Relaxed structures: Pt(001) on LiF(001) (rock salt structure)

The metal film is strained to fit the substrate, and the learned potential PET-MAD placed it. DFT then relaxed the substrate's upper half and the film's two nearest planes, with the rest of the film rigid.

The interface (45 F, 45 Li and 40 Pt atoms), relaxed in r2SCAN+rVV10:
130
Lattice="8.4285 0 0 0 8.4285 0 0 0 28.0702" pbc="T T F"
F 1.404 1.407 5.5
F 4.214 1.407 5.5
F 7.023 1.407 5.5
F 1.404 4.216 5.5
F 4.214 4.216 5.5
F 7.023 4.216 5.5
F 1.404 7.026 5.5
F 4.214 7.026 5.5
F 7.023 7.026 5.5
Li 0 0.003 5.559
Li 2.81 0.003 5.559
Li 5.619 0.003 5.559
Li 0 2.812 5.559
Li 2.81 2.812 5.559
Li 5.619 2.812 5.559
Li 0 5.622 5.559
Li 2.81 5.622 5.559
Li 5.619 5.622 5.559
F 0 0.002 7.512
F 2.81 0.002 7.512
F 5.619 0.002 7.512
Li 1.405 1.407 7.5
Li 4.215 1.407 7.5
Li 7.024 1.407 7.5
F 0 2.812 7.512
F 2.81 2.812 7.512
F 5.619 2.812 7.512
Li 1.405 4.216 7.5
Li 4.215 4.216 7.5
Li 7.024 4.216 7.5
F 0 5.621 7.512
F 2.81 5.621 7.512
F 5.619 5.621 7.512
Li 1.405 7.026 7.5
Li 4.215 7.026 7.5
Li 7.024 7.026 7.5
Li 0 0 9.497
Li 2.809 0 9.497
Li 5.619 0 9.497
F 1.405 1.405 9.497
F 4.214 1.405 9.497
F 7.024 1.405 9.497
Li 0 2.809 9.497
Li 2.809 2.809 9.497
Li 5.619 2.809 9.497
F 1.405 4.214 9.497
F 4.214 4.214 9.497
F 7.024 4.214 9.497
Li 0 5.619 9.497
Li 2.809 5.619 9.497
Li 5.619 5.619 9.497
F 1.405 7.024 9.497
F 4.214 7.024 9.497
F 7.024 7.024 9.497
F 2.813 0.004 11.483
F 5.631 0.005 11.492
F 8.424 0.011 11.492
Li 1.406 1.408 11.492
Li 4.216 1.401 11.492
Li 7.025 1.405 11.464
F 2.807 2.806 11.484
F 5.624 2.798 11.493
F 8.418 2.805 11.492
Li 1.402 4.217 11.488
Li 4.212 4.211 11.488
Li 7.021 4.214 11.492
F 2.809 5.618 11.477
F 5.622 5.616 11.483
F 8.425 5.621 11.483
Li 1.409 7.027 11.488
Li 4.218 7.021 11.488
Li 7.028 7.024 11.492
Li 2.809 5.619 13.439
Li 0.023 0.004 13.465
F 1.403 1.417 13.492
F 4.22 1.391 13.494
Li 2.797 2.813 13.453
Li 5.599 2.806 13.466
Li 8.427 2.83 13.466
F 1.392 4.223 13.469
F 4.205 4.2 13.47
F 7.01 4.211 13.494
Li 0.004 5.634 13.452
Li 5.615 5.606 13.452
F 1.415 7.036 13.467
F 4.227 7.013 13.468
F 7.037 7.027 13.491
Li 2.825 8.423 13.452
Li 5.625 8.407 13.465
F 7.027 1.406 13.588
Pt 4.518 0.595 16.428
Pt 7.058 1.437 16.376
Pt 1.169 2.278 16.43
Pt 3.689 3.131 16.445
Pt 6.217 3.977 16.426
Pt 0.325 4.806 16.447
Pt 5.363 6.497 16.446
Pt 7.899 7.326 16.431
Pt 1.998 8.17 16.448
Pt 2.843 5.651 16.475
Pt 0.306 0.596 18.469
Pt 2.843 1.437 18.483
Pt 5.379 2.277 18.467
Pt 7.897 3.114 18.467
Pt 1.998 3.958 18.49
Pt 4.535 4.805 18.489
Pt 7.057 5.65 18.483
Pt 1.151 6.495 18.491
Pt 3.688 7.342 18.49
Pt 6.216 8.187 18.468
Pt 4.527 0.592 20.545
Pt 7.056 1.435 20.545
Pt 1.156 2.278 20.545
Pt 3.684 3.121 20.545
Pt 6.213 3.964 20.545
Pt 0.313 4.806 20.545
Pt 2.841 5.649 20.545
Pt 5.37 6.492 20.545
Pt 7.899 7.335 20.545
Pt 1.999 8.178 20.545
Pt 0.313 0.592 22.508
Pt 2.841 1.435 22.508
Pt 5.37 2.278 22.508
Pt 7.899 3.121 22.508
Pt 1.999 3.963 22.508
Pt 4.527 4.806 22.508
Pt 7.056 5.649 22.508
Pt 1.156 6.492 22.508
Pt 3.684 7.335 22.508
Pt 6.213 8.178 22.508

The substrate's slab alone (45 F and 45 Li atoms), relaxed in r2SCAN+rVV10:
90
Lattice="8.4285 0 0 0 8.4285 0 0 0 28.0702" pbc="T T F"
F 1.404 1.407 5.5
F 4.214 1.407 5.5
F 7.023 1.407 5.5
F 1.404 4.216 5.5
F 4.214 4.216 5.5
F 7.023 4.216 5.5
F 1.404 7.026 5.5
F 4.214 7.026 5.5
F 7.023 7.026 5.5
Li 0 0.003 5.559
Li 2.81 0.003 5.559
Li 5.619 0.003 5.559
Li 0 2.812 5.559
Li 2.81 2.812 5.559
Li 5.619 2.812 5.559
Li 0 5.622 5.559
Li 2.81 5.622 5.559
Li 5.619 5.622 5.559
F 0 0.002 7.512
F 2.81 0.002 7.512
F 5.619 0.002 7.512
Li 1.405 1.407 7.5
Li 4.215 1.407 7.5
Li 7.024 1.407 7.5
F 0 2.812 7.512
F 2.81 2.812 7.512
F 5.619 2.812 7.512
Li 1.405 4.216 7.5
Li 4.215 4.216 7.5
Li 7.024 4.216 7.5
F 0 5.621 7.512
F 2.81 5.621 7.512
F 5.619 5.621 7.512
Li 1.405 7.026 7.5
Li 4.215 7.026 7.5
Li 7.024 7.026 7.5
Li 0 0 9.497
Li 2.809 0 9.497
Li 5.619 0 9.497
F 1.405 1.405 9.497
F 4.214 1.405 9.497
F 7.024 1.405 9.497
Li 0 2.809 9.497
Li 2.809 2.809 9.497
Li 5.619 2.809 9.497
F 1.405 4.214 9.497
F 4.214 4.214 9.497
F 7.024 4.214 9.497
Li 0 5.619 9.497
Li 2.809 5.619 9.497
Li 5.619 5.619 9.497
F 1.405 7.024 9.497
F 4.214 7.024 9.497
F 7.024 7.024 9.497
Li 1.402 1.402 11.489
Li 4.212 1.402 11.489
Li 7.021 1.402 11.489
F 2.807 2.807 11.477
F 5.616 2.807 11.477
F 8.426 2.807 11.477
Li 1.402 4.211 11.489
Li 4.212 4.211 11.489
Li 7.021 4.211 11.489
F 2.807 5.616 11.477
F 5.616 5.616 11.477
F 8.426 5.616 11.477
Li 1.402 7.021 11.489
Li 4.212 7.021 11.489
Li 7.021 7.021 11.489
F 2.807 8.426 11.477
F 5.616 8.426 11.477
F 8.426 8.426 11.477
Li 2.805 2.808 13.426
Li 5.615 2.808 13.426
Li 8.424 2.808 13.426
Li 2.805 5.617 13.426
Li 5.615 5.617 13.426
Li 8.424 5.617 13.426
Li 2.805 8.427 13.426
Li 5.615 8.427 13.426
Li 8.424 8.427 13.426
F 1.403 1.398 13.485
F 4.212 1.398 13.485
F 7.022 1.398 13.485
F 1.403 4.208 13.485
F 4.212 4.208 13.485
F 7.022 4.208 13.485
F 1.403 7.017 13.485
F 4.212 7.017 13.485
F 7.022 7.017 13.485

The strained film alone (40 Pt atoms), relaxed in r2SCAN+rVV10:
40
Lattice="8.4285 0 0 0 8.4285 0 0 0 28.0702" pbc="T T F"
Pt 4.53 0.587 15.602
Pt 7.059 1.43 15.602
Pt 1.159 2.273 15.602
Pt 3.687 3.116 15.602
Pt 6.216 3.959 15.602
Pt 0.316 4.802 15.602
Pt 2.845 5.644 15.602
Pt 5.373 6.487 15.602
Pt 7.902 7.33 15.602
Pt 2.002 8.173 15.602
Pt 0.314 0.588 17.64
Pt 2.842 1.431 17.64
Pt 5.371 2.274 17.64
Pt 7.9 3.117 17.64
Pt 2 3.959 17.64
Pt 4.528 4.802 17.64
Pt 7.057 5.645 17.64
Pt 1.157 6.488 17.64
Pt 3.685 7.331 17.64
Pt 6.214 8.174 17.64
Pt 4.526 0.588 19.71
Pt 7.054 1.431 19.71
Pt 1.154 2.274 19.71
Pt 3.683 3.117 19.71
Pt 6.211 3.96 19.71
Pt 0.312 4.803 19.71
Pt 2.84 5.645 19.71
Pt 5.369 6.488 19.71
Pt 7.897 7.331 19.71
Pt 1.997 8.174 19.71
Pt 0.312 0.588 21.673
Pt 2.84 1.431 21.673
Pt 5.369 2.274 21.673
Pt 7.897 3.117 21.673
Pt 1.997 3.96 21.673
Pt 4.526 4.802 21.673
Pt 7.054 5.645 21.673
Pt 1.154 6.488 21.673
Pt 3.683 7.331 21.673
Pt 6.212 8.174 21.673
